Relaxed structures from a DFT study of the coincidence interface of Cu(001) with TiN(001)

They can include metastable forms and reference structures, such as a clean host or a free molecule. Learned potentials proposed many of the starting structures, and made any amorphous part.

A periodic cell (Cu106N36Ti36), relaxed in r2SCAN with the first 31 atoms held:
178
Lattice="-7.5849 5.0566 0 -5.0566 -7.5849 0 3.7924 -2.5283 23.6599" pbc="T T T"
Cu -4.975 -3.88 1.037
Cu -2.621 -1.349 1.037
Cu -10.025 -1.181 1.037
Cu -7.67 1.35 1.037
Cu -10.139 -3.789 1.299
Cu -7.581 -3.769 1.303
Cu -5.065 1.239 1.303
Cu -2.507 1.259 1.299
Cu -5.043 -6.358 1.376
Cu -5.096 -1.28 1.376
Cu -7.549 -1.25 1.376
Cu -7.602 3.828 1.376
Cu -2.53 -3.793 1.48
Ti -2.956 -7.203 22.516
Ti -5.434 -5.484 22.516
N -3.382 -5.057 22.521
Ti -1.306 -4.627 22.514
Ti -8.009 -3.839 22.52
Ti -3.755 -2.96 22.514
N -1.679 -2.529 22.521
Ti 0.374 -2.103 22.516
N 2.525 -1.683 22.519
Ti -2.104 -0.383 22.516
N -0.002 -0.001 22.476
Ti -4.636 1.308 22.52
N -2.529 1.681 22.519
N -0.867 -6.723 22.598
N 0.861 -4.191 22.6
N -5.921 -3.396 22.6
Ti -6.323 -1.265 22.554
N -4.194 -0.864 22.598
Cu -6.287 -5.057 3.009
Cu -3.767 -5.11 3.04
Cu -6.274 -2.589 3.039
Cu -3.801 -2.552 3.046
Cu -11.325 -2.528 3.043
Cu -8.854 -2.539 3.007
Cu -1.244 -2.528 3.043
Cu -8.805 -0.016 3.038
Cu -3.746 -0.041 3.001
Cu -1.283 -0.046 3.044
Cu -6.319 2.481 3.005
Cu -3.772 2.502 3.029
Cu -6.321 0.004 3.051
Cu -5.028 -6.375 4.808
Cu -5.01 -3.852 4.819
Cu -10.072 -3.847 4.793
Cu -7.549 -3.841 4.795
Cu -2.487 -3.839 4.808
Cu -10.057 -1.303 4.813
Cu -7.543 -1.327 4.8
Cu -5.016 -1.301 4.812
Cu -2.499 -1.316 4.823
Cu 0.049 -1.304 4.803
Cu -7.55 1.226 4.815
Cu -5.004 1.208 4.793
Cu -2.487 1.219 4.803
Cu -3.717 -7.651 6.569
Cu -6.269 -5.133 6.579
Cu -3.721 -5.132 6.577
Cu -8.792 -2.605 6.582
Cu -6.27 -2.602 6.571
Cu -3.733 -2.596 6.588
Cu -1.202 -2.598 6.585
Cu -8.779 -0.076 6.588
Cu -6.265 -0.071 6.571
Cu -3.726 -0.059 6.6
Cu -1.209 -0.077 6.594
Cu -6.248 2.453 6.552
Cu -3.728 2.458 6.579
Cu -4.957 -6.408 8.325
Cu -4.984 -3.89 8.32
Cu -5.01 -1.358 8.328
Cu 0.129 -1.381 8.313
Cu -7.482 1.176 8.348
Cu -5 1.202 8.338
Cu -2.442 -6.427 8.37
Cu -10.036 -3.898 8.357
Cu -7.511 -3.889 8.352
Cu -2.439 -3.895 8.351
Cu -7.506 -1.36 8.365
Cu -2.443 -1.371 8.369
Cu -2.445 1.188 8.388
Cu -3.79 -0.119 10.034
Cu -1.045 -0.135 10.032
Cu -3.681 -7.756 10.147
Cu -3.719 -5.186 10.121
Cu -1.144 -5.151 10.118
Cu -6.182 -5.121 10.131
Cu -8.753 -2.689 10.129
Cu -6.216 -2.66 10.126
Cu -3.744 -2.685 10.087
Cu -1.075 -2.646 10.107
Cu -6.223 -0.048 10.15
Cu -3.755 2.434 10.165
Cu -6.196 2.422 10.264
Cu -2.451 -1.347 11.626
Cu -2.353 1.032 11.575
Cu -2.438 -6.523 11.761
Cu -2.377 -3.874 11.771
Cu -7.422 -1.351 11.76
Cu -7.556 -3.96 11.931
Cu -4.948 -1.48 11.934
Cu -4.901 -6.41 12.021
Cu -4.918 -3.954 12.044
Cu 0.125 -1.343 11.998
Cu -4.883 1.062 12.012
Cu 0.122 -3.841 12.171
Cu -10.025 -4.042 12.41
Cu -3.204 -5.129 13.541
Cu -1.739 -2.37 13.542
Cu -7.691 -5.801 13.631
Cu -6.365 -2.752 13.609
Cu -3.577 -0.472 13.621
Cu -8.682 -1.613 13.657
Cu -1.049 -0.068 13.713
Cu -6.284 -0.313 13.753
Cu -3.453 -7.486 14.052
Cu -5.479 -5.206 14.292
Cu -4.009 -2.903 14.263
Cu 0.546 -2.194 14.299
Cu -0.981 -4.429 14.367
Cu -8.458 -3.793 14.408
Cu -4.873 1.59 14.385
Ti -2.619 -9.19 16.346
N -3.021 -7.136 16.261
Ti -0.838 -6.697 16.278
N -5.523 -5.431 16.283
Ti -3.393 -5.058 16.255
N -1.293 -4.603 16.306
Ti 0.833 -4.217 16.341
N -8.059 -3.744 16.329
Ti -5.952 -3.292 16.299
N -3.837 -2.906 16.271
Ti -1.736 -2.437 16.258
N 0.386 -2.074 16.312
N -6.351 -1.225 16.319
Ti -4.281 -0.807 16.276
N -2.145 -0.385 16.304
Ti -0.062 0.032 16.282
N -4.684 1.302 16.336
Ti -2.563 1.661 16.273
N -5.091 -7.556 18.32
N -0.872 -6.715 18.347
N -7.614 -5.872 18.328
N -3.401 -5.029 18.311
N -5.927 -3.344 18.346
N -1.721 -2.502 18.319
N -4.244 -0.821 18.345
N -2.565 -9.24 18.352
Ti -2.978 -7.122 18.372
Ti -5.512 -5.444 18.355
Ti -1.3 -4.609 18.365
N 0.814 -4.191 18.369
Ti -8.037 -3.769 18.369
Ti -3.812 -2.929 18.356
Ti 0.372 -2.089 18.375
Ti -6.35 -1.245 18.413
Ti -2.148 -0.394 18.383
Ti -4.654 1.293 18.382
Ti -5.071 -7.569 20.45
Ti -3.381 -5.053 20.448
Ti -2.548 -9.25 20.451
N -2.963 -7.154 20.48
Ti -0.852 -6.729 20.484
N -5.488 -5.463 20.472
N -1.279 -4.624 20.481
Ti 0.827 -4.216 20.478
N -8.017 -3.781 20.488
Ti -5.913 -3.352 20.477
N -3.809 -2.94 20.477
Ti -1.707 -2.506 20.452
N 0.402 -2.098 20.481
N -6.335 -1.256 20.526
Ti -4.235 -0.836 20.481
N -2.124 -0.41 20.487
N -4.652 1.273 20.493
Ti -2.535 1.688 20.455

A slab (Cu105N36Ti36), relaxed in r2SCAN with the first 31 atoms held:
177
Lattice="-7.5849 5.0566 0 -5.0566 -7.5849 0 0 0 34.7627" pbc="T T F"
N -0.002 -0.001 12.733
Ti -5.434 -5.484 12.773
N -3.382 -5.057 12.778
Ti -8.009 -3.839 12.777
Ti -3.755 -2.96 12.771
Ti -10.541 -2.147 12.773
Ti -6.323 -1.265 12.811
Ti -2.104 -0.383 12.773
Ti -8.89 0.43 12.771
Ti -4.636 1.308 12.777
N -2.529 1.681 12.776
N -9.263 2.527 12.778
Ti -7.211 2.954 12.773
N -5.06 3.374 12.776
N -5.921 -3.396 12.857
N -8.452 -1.666 12.856
N -4.194 -0.864 12.856
N -6.724 0.865 12.857
Cu -6.232 -3.709 14.954
Cu -8.768 -1.352 14.954
Cu -3.878 -1.178 14.954
Cu -6.413 1.179 14.954
Cu -6.346 -6.317 15.216
Cu -1.272 -1.289 15.22
Cu -11.373 -1.241 15.22
Cu -6.299 3.787 15.216
Cu -8.835 -3.83 15.293
Cu -3.757 -3.778 15.293
Cu -8.888 1.248 15.293
Cu -3.81 1.3 15.293
Cu -6.323 -1.265 15.397
N -5.481 -5.48 6.477
N -8.009 -3.791 6.477
N -3.796 -2.95 6.478
N -10.539 -2.106 6.477
N -6.323 -1.264 6.489
N -2.108 -0.422 6.478
N -8.85 0.422 6.478
N -4.637 1.263 6.478
N -7.165 2.951 6.477
Ti -3.37 -5.056 6.628
Ti -5.9 -3.366 6.641
Ti -1.692 -2.529 6.628
Ti -8.425 -1.688 6.641
Ti -4.222 -0.841 6.641
Ti -0.003 0 6.62
Ti -6.746 0.838 6.641
Ti -2.533 1.69 6.628
Ti -5.059 3.368 6.628
Ti -5.479 -5.474 8.634
N -3.372 -5.058 8.584
Ti -8.006 -3.792 8.639
N -5.901 -3.368 8.607
Ti -3.796 -2.947 8.639
N -1.69 -2.528 8.584
Ti -10.533 -2.109 8.635
N -8.427 -1.687 8.608
N -4.22 -0.842 8.608
Ti -2.114 -0.42 8.636
N -0.002 0 8.573
Ti -8.85 0.419 8.639
N -6.746 0.839 8.607
Ti -4.641 1.263 8.639
N -2.53 1.687 8.585
Ti -7.168 2.945 8.635
N -5.06 3.369 8.585
Ti -6.324 -1.264 8.653
N -5.477 -5.477 10.742
Ti -3.372 -5.06 10.684
Ti -5.904 -3.371 10.707
Ti -1.689 -2.526 10.683
N -10.535 -2.11 10.743
Ti -8.428 -1.685 10.708
Ti -4.218 -0.844 10.708
N -2.111 -0.419 10.743
Ti -0.002 0 10.687
Ti -6.742 0.841 10.707
Ti -2.53 1.686 10.685
N -7.169 2.948 10.742
Ti -5.06 3.37 10.685
N -8.006 -3.791 10.753
N -3.797 -2.949 10.751
N -6.323 -1.265 10.782
N -8.849 0.419 10.751
N -4.64 1.261 10.754
Cu -5.082 -5.042 16.939
Cu -10.099 -2.505 16.939
Cu -2.544 -0.023 16.94
Cu -7.562 2.514 16.938
Cu -7.554 -5.035 16.976
Cu -7.583 -2.553 16.974
Cu -5.032 -2.524 16.977
Cu -2.551 -2.496 16.978
Cu -10.092 -0.031 16.979
Cu -7.61 -0.002 16.977
Cu -5.061 0.025 16.978
Cu -0.001 0 16.966
Cu -5.089 2.507 16.979
Cu -6.323 -6.324 18.748
Cu -11.383 -1.26 18.746
Cu -1.258 -1.266 18.749
Cu -6.318 3.8 18.748
Cu -8.859 -3.794 18.755
Cu -6.311 -3.787 18.766
Cu -3.789 -3.803 18.754
Cu -8.845 -1.274 18.765
Cu -6.322 -1.264 18.761
Cu -3.795 -1.253 18.768
Cu -8.852 1.279 18.755
Cu -6.332 1.262 18.768
Cu -3.78 1.271 18.757
Cu -5.054 -7.58 20.546
Cu -7.58 -5.051 20.55
Cu -5.056 -5.06 20.547
Cu -10.119 -2.521 20.546
Cu -5.05 -2.529 20.55
Cu -2.531 -2.526 20.55
Cu -10.111 -0.001 20.547
Cu -7.593 0.003 20.55
Cu -5.056 0.009 20.547
Cu -2.519 0.001 20.547
Cu -7.581 2.538 20.55
Cu -5.058 2.532 20.547
Cu -7.586 -2.531 20.553
Cu -6.317 -6.317 22.339
Cu -8.852 -3.787 22.33
Cu -6.315 -3.79 22.334
Cu -3.79 -3.795 22.336
Cu -11.377 -1.259 22.34
Cu -8.851 -1.263 22.34
Cu -6.321 -1.26 22.32
Cu -3.791 -1.259 22.329
Cu -1.26 -1.26 22.333
Cu -8.85 1.27 22.33
Cu -6.321 1.269 22.329
Cu -3.786 1.268 22.326
Cu -6.318 3.801 22.339
Cu -5.056 -7.581 24.132
Cu -5.056 -5.05 24.133
Cu -7.587 -5.048 24.122
Cu -10.11 -2.525 24.133
Cu -7.578 -2.526 24.122
Cu -5.054 -2.52 24.119
Cu -2.526 -2.52 24.122
Cu -10.108 0.006 24.132
Cu -7.581 0.003 24.119
Cu -5.056 0.005 24.118
Cu -2.528 0.004 24.121
Cu -7.585 2.53 24.124
Cu -5.054 2.528 24.119
Cu -6.32 -6.313 25.921
Cu -8.852 -3.782 25.924
Cu -6.313 -3.79 25.925
Cu -3.789 -3.787 25.922
Cu -11.375 -1.258 25.918
Cu -8.845 -1.261 25.922
Cu -6.316 -1.26 25.917
Cu -3.789 -1.256 25.918
Cu -1.257 -1.255 25.924
Cu -8.85 1.266 25.925
Cu -6.32 1.267 25.918
Cu -3.791 1.271 25.916
Cu -6.318 3.796 25.921
Cu -7.596 -5.048 27.656
Cu -5.081 -5.028 27.688
Cu -10.086 -2.546 27.688
Cu -7.569 -2.525 27.657
Cu -5.049 -2.512 27.657
Cu -2.523 -2.508 27.657
Cu -10.086 0.032 27.687
Cu -7.571 0.001 27.657
Cu -5.053 0.006 27.654
Cu -2.535 0.011 27.657
Cu -0.021 -0.02 27.686
Cu -7.584 2.521 27.658
Cu -5.059 2.523 27.655
Cu -11.376 -1.257 29.226

A slab (Cu105N36Ti36), relaxed in r2SCAN with the first 31 atoms held:
177
Lattice="-7.5849 5.0566 0 -5.0566 -7.5849 0 0 0 35.5897" pbc="T T F"
N -0.002 -0.001 15.419
Ti -5.434 -5.484 15.459
N -3.382 -5.057 15.464
Ti -8.009 -3.839 15.463
N -5.921 -3.396 15.543
Ti -3.755 -2.96 15.457
Ti -10.541 -2.147 15.459
N -8.451 -1.666 15.541
Ti -6.322 -1.265 15.497
N -4.194 -0.864 15.541
Ti -2.104 -0.384 15.459
Ti -8.89 0.43 15.457
N -6.724 0.865 15.543
Ti -4.636 1.308 15.463
N -2.529 1.681 15.462
N -9.263 2.527 15.464
Ti -7.211 2.954 15.459
N -5.06 3.374 15.462
Cu -6.232 -3.709 17.64
Cu -8.768 -1.352 17.639
Cu -3.877 -1.178 17.639
Cu -6.413 1.179 17.64
Cu -6.346 -6.318 17.902
Cu -1.272 -1.289 17.906
Cu -11.373 -1.241 17.906
Cu -6.299 3.787 17.902
Cu -8.835 -3.83 17.979
Cu -3.757 -3.778 17.979
Cu -8.888 1.248 17.979
Cu -3.81 1.3 17.979
Cu -6.322 -1.265 18.082
Cu -8.439 -1.584 6.412
Cu -4.206 -0.946 6.412
Cu -1.825 -2.125 6.459
Cu -10.82 -0.405 6.459
Cu -6.146 -2.534 6.588
Cu -6.499 0.004 6.588
Cu -5.672 -5.115 7.232
Cu -8.108 -3.937 7.248
Cu -3.858 -3.224 7.241
Cu -10.448 -2.691 7.201
Cu -2.197 0.161 7.201
Cu -8.787 0.694 7.241
Cu -4.537 1.407 7.248
Cu -6.973 2.585 7.232
Ti -7.58 -5.866 9.243
N -5.475 -5.482 9.22
Ti -5.914 -3.313 9.234
N -3.792 -2.935 9.227
Ti -1.693 -2.481 9.19
N -10.546 -2.117 9.191
Ti -8.398 -1.694 9.207
N -6.322 -1.265 9.244
Ti -4.247 -0.836 9.207
N -2.099 -0.414 9.191
Ti -10.952 -0.049 9.19
Ti -0.002 -0.001 9.191
N -8.853 0.405 9.227
Ti -6.731 0.782 9.234
N -7.17 2.952 9.22
Ti -5.065 3.336 9.243
N -8.008 -3.798 9.256
N -4.637 1.268 9.256
N -0.002 -0.001 11.233
N -7.582 -5.898 11.28
Ti -5.469 -5.468 11.286
Ti -8.009 -3.798 11.312
N -5.898 -3.367 11.287
Ti -3.782 -2.955 11.28
N -1.689 -2.526 11.251
Ti -10.537 -2.118 11.284
N -8.431 -1.688 11.274
Ti -6.322 -1.265 11.336
N -4.214 -0.842 11.274
Ti -2.108 -0.412 11.284
N -10.956 -0.004 11.251
Ti -8.863 0.425 11.28
N -6.747 0.837 11.287
Ti -4.636 1.268 11.312
Ti -7.176 2.938 11.286
N -5.063 3.367 11.28
N -5.474 -5.476 13.413
N -8.005 -3.79 13.43
Ti -5.897 -3.361 13.416
N -3.794 -2.949 13.414
Ti -1.691 -2.519 13.388
N -10.534 -2.11 13.412
Ti -8.425 -1.686 13.417
Ti -4.22 -0.844 13.417
N -2.111 -0.42 13.412
Ti -10.954 -0.012 13.388
Ti -0.002 -0.001 13.383
N -8.851 0.419 13.414
Ti -6.748 0.831 13.416
N -4.64 1.259 13.43
Ti -2.52 1.679 13.389
N -7.171 2.946 13.413
Ti -5.069 3.376 13.389
N -6.322 -1.265 13.458
Cu -5.082 -5.044 19.623
Cu -10.101 -2.506 19.624
Cu -2.544 -0.024 19.624
Cu -7.563 2.513 19.623
Cu -7.554 -5.037 19.663
Cu -7.584 -2.555 19.66
Cu -5.032 -2.527 19.66
Cu -2.551 -2.497 19.664
Cu -10.094 -0.033 19.664
Cu -7.612 -0.003 19.66
Cu -5.061 0.025 19.66
Cu -0.002 -0.001 19.651
Cu -5.091 2.506 19.663
Cu -6.326 -6.328 21.435
Cu -8.863 -3.798 21.441
Cu -3.79 -3.806 21.441
Cu -11.385 -1.262 21.435
Cu -6.322 -1.265 21.445
Cu -1.259 -1.268 21.435
Cu -8.855 1.276 21.441
Cu -3.782 1.267 21.441
Cu -6.319 3.798 21.435
Cu -6.311 -3.788 21.451
Cu -8.845 -1.276 21.452
Cu -3.8 -1.254 21.452
Cu -6.333 1.257 21.451
Cu -7.585 -5.055 23.231
Cu -5.061 -5.062 23.231
Cu -10.12 -2.527 23.232
Cu -7.587 -2.535 23.235
Cu -5.053 -2.53 23.235
Cu -2.533 -2.527 23.231
Cu -10.112 -0.003 23.231
Cu -7.592 0 23.235
Cu -5.058 0.005 23.235
Cu -2.525 -0.004 23.232
Cu -0.002 -0.001 23.231
Cu -7.584 2.532 23.231
Cu -5.06 2.524 23.231
Cu -6.323 -6.323 25.025
Cu -8.854 -3.794 25.022
Cu -6.32 -3.794 25.027
Cu -3.794 -3.797 25.023
Cu -11.38 -1.264 25.025
Cu -8.851 -1.267 25.027
Cu -6.322 -1.265 25.018
Cu -3.794 -1.263 25.027
Cu -1.265 -1.266 25.025
Cu -8.851 1.267 25.023
Cu -6.325 1.264 25.027
Cu -3.791 1.264 25.022
Cu -6.322 3.793 25.025
Cu -7.588 -5.056 26.822
Cu -5.058 -5.059 26.823
Cu -10.117 -2.529 26.823
Cu -7.586 -2.53 26.822
Cu -5.057 -2.528 26.822
Cu -2.532 -2.53 26.822
Cu -10.113 0 26.822
Cu -7.588 -0.002 26.822
Cu -5.059 0 26.822
Cu -2.528 -0.001 26.823
Cu -0.002 -0.001 26.824
Cu -7.587 2.529 26.823
Cu -5.057 2.526 26.822
Cu -6.323 -6.321 28.557
Cu -8.851 -3.793 28.556
Cu -6.322 -3.794 28.556
Cu -3.794 -3.794 28.556
Cu -11.379 -1.264 28.557
Cu -8.851 -1.266 28.556
Cu -6.322 -1.265 28.554
Cu -3.794 -1.264 28.556
Cu -1.266 -1.266 28.557
Cu -8.851 1.264 28.556
Cu -6.323 1.263 28.556
Cu -3.793 1.263 28.556
Cu -6.322 3.791 28.557

A slab (Cu104N36Ti36), relaxed in r2SCAN with the first 31 atoms held:
176
Lattice="-7.5849 5.0566 0 -5.0566 -7.5849 0 0 0 34.195" pbc="T T F"
N -0.002 -0.001 12.733
Ti -5.437 -5.483 12.773
N -3.379 -5.058 12.777
N -10.115 -4.208 12.777
Ti -8.013 -3.835 12.774
Ti -3.752 -2.956 12.774
Ti -10.541 -2.15 12.773
Ti -6.323 -1.265 12.811
Ti -2.104 -0.38 12.773
Ti -8.893 0.426 12.774
Ti -4.632 1.306 12.774
N -2.53 1.679 12.777
N -9.266 2.528 12.777
Ti -7.208 2.954 12.773
N -5.921 -3.394 12.856
N -8.452 -1.666 12.856
N -4.193 -0.863 12.856
N -6.724 0.865 12.856
Cu -6.234 -3.709 14.954
Cu -8.767 -1.353 14.954
Cu -3.878 -1.176 14.954
Cu -6.411 1.18 14.954
Cu -6.346 -6.316 15.218
Cu -1.271 -1.289 15.218
Cu -11.374 -1.241 15.218
Cu -6.299 3.787 15.218
Cu -8.835 -3.83 15.293
Cu -3.757 -3.778 15.293
Cu -8.888 1.248 15.293
Cu -3.81 1.301 15.293
Cu -6.323 -1.265 15.397
N -5.481 -5.48 6.478
N -8.008 -3.792 6.478
N -3.795 -2.951 6.478
N -10.538 -2.107 6.478
N -6.323 -1.265 6.489
N -2.107 -0.423 6.478
N -8.85 0.421 6.478
N -4.637 1.262 6.478
N -7.164 2.951 6.478
Ti -7.588 -5.896 6.629
Ti -5.899 -3.366 6.641
Ti -1.691 -2.53 6.629
Ti -8.424 -1.688 6.641
Ti -4.221 -0.841 6.641
Ti -10.954 0.001 6.629
Ti -0.002 -0.001 6.621
Ti -6.746 0.837 6.641
Ti -5.057 3.367 6.629
Ti -5.478 -5.474 8.635
N -3.371 -5.058 8.585
Ti -8.005 -3.792 8.639
N -5.9 -3.368 8.608
Ti -3.795 -2.948 8.639
N -1.689 -2.528 8.585
Ti -10.532 -2.109 8.635
N -8.426 -1.687 8.608
N -4.219 -0.842 8.608
Ti -2.113 -0.42 8.635
N -0.002 -0.001 8.573
Ti -8.85 0.418 8.639
N -6.745 0.839 8.608
Ti -4.64 1.263 8.639
N -2.529 1.686 8.585
Ti -7.167 2.945 8.635
N -5.059 3.369 8.585
Ti -6.323 -1.265 8.653
N -5.477 -5.477 10.743
Ti -3.372 -5.059 10.685
Ti -5.903 -3.37 10.708
Ti -1.689 -2.527 10.685
N -10.535 -2.111 10.743
Ti -8.428 -1.684 10.708
Ti -4.217 -0.845 10.708
N -2.11 -0.419 10.743
Ti -0.002 -0.001 10.687
Ti -6.742 0.84 10.708
Ti -2.528 1.686 10.685
N -7.168 2.948 10.743
Ti -5.06 3.369 10.685
N -8.006 -3.791 10.752
N -3.797 -2.948 10.752
N -6.323 -1.265 10.781
N -8.848 0.419 10.752
N -4.639 1.261 10.752
Cu -5.082 -5.043 16.939
Cu -10.101 -2.505 16.939
Cu -2.544 -0.024 16.939
Cu -7.563 2.513 16.939
Cu -7.555 -5.036 16.979
Cu -7.584 -2.554 16.976
Cu -5.033 -2.526 16.976
Cu -2.551 -2.497 16.979
Cu -10.094 -0.033 16.979
Cu -7.612 -0.003 16.976
Cu -5.061 0.024 16.976
Cu -0.002 -0.001 16.965
Cu -5.09 2.506 16.979
Cu -6.325 -6.327 18.749
Cu -11.385 -1.262 18.749
Cu -1.26 -1.267 18.749
Cu -6.32 3.797 18.749
Cu -8.862 -3.796 18.755
Cu -6.312 -3.789 18.766
Cu -3.791 -3.804 18.755
Cu -8.846 -1.275 18.766
Cu -6.323 -1.265 18.759
Cu -3.799 -1.254 18.766
Cu -8.854 1.275 18.755
Cu -6.333 1.259 18.766
Cu -3.783 1.267 18.755
Cu -7.585 -5.054 20.547
Cu -5.061 -5.062 20.547
Cu -10.12 -2.526 20.547
Cu -2.533 -2.527 20.547
Cu -10.112 -0.002 20.547
Cu -2.525 -0.003 20.547
Cu -0.002 -0.001 20.546
Cu -7.584 2.533 20.547
Cu -5.06 2.525 20.547
Cu -7.587 -2.535 20.55
Cu -5.053 -2.529 20.55
Cu -7.592 0 20.55
Cu -5.058 0.005 20.55
Cu -6.324 -6.323 22.334
Cu -8.854 -3.794 22.332
Cu -6.32 -3.793 22.335
Cu -3.794 -3.797 22.332
Cu -11.38 -1.264 22.334
Cu -8.851 -1.267 22.335
Cu -6.323 -1.265 22.326
Cu -3.794 -1.263 22.335
Cu -1.265 -1.266 22.334
Cu -8.851 1.267 22.332
Cu -6.325 1.264 22.335
Cu -3.791 1.264 22.332
Cu -6.321 3.793 22.334
Cu -7.587 -5.056 24.126
Cu -5.059 -5.058 24.128
Cu -10.116 -2.529 24.128
Cu -7.586 -2.529 24.125
Cu -5.058 -2.528 24.125
Cu -2.532 -2.529 24.126
Cu -10.113 0 24.126
Cu -7.587 -0.002 24.125
Cu -5.059 0 24.125
Cu -2.529 -0.001 24.128
Cu -0.002 -0.001 24.127
Cu -7.586 2.528 24.128
Cu -5.058 2.526 24.126
Cu -6.323 -6.321 25.925
Cu -8.852 -3.793 25.925
Cu -6.322 -3.792 25.925
Cu -3.794 -3.794 25.925
Cu -11.379 -1.264 25.925
Cu -8.85 -1.265 25.925
Cu -6.323 -1.265 25.925
Cu -3.795 -1.264 25.925
Cu -1.266 -1.265 25.925
Cu -8.851 1.264 25.925
Cu -6.323 1.263 25.925
Cu -3.793 1.263 25.925
Cu -6.322 3.792 25.925
Cu -7.586 -5.057 27.659
Cu -5.059 -5.058 27.66
Cu -10.116 -2.528 27.66
Cu -7.587 -2.529 27.659
Cu -5.058 -2.529 27.659
Cu -2.531 -2.529 27.659
Cu -10.114 -0.001 27.659
Cu -7.587 -0.001 27.659
Cu -5.058 -0.001 27.659
Cu -2.529 -0.001 27.66
Cu -0.002 -0.001 27.659
Cu -7.586 2.528 27.66
Cu -5.059 2.527 27.659
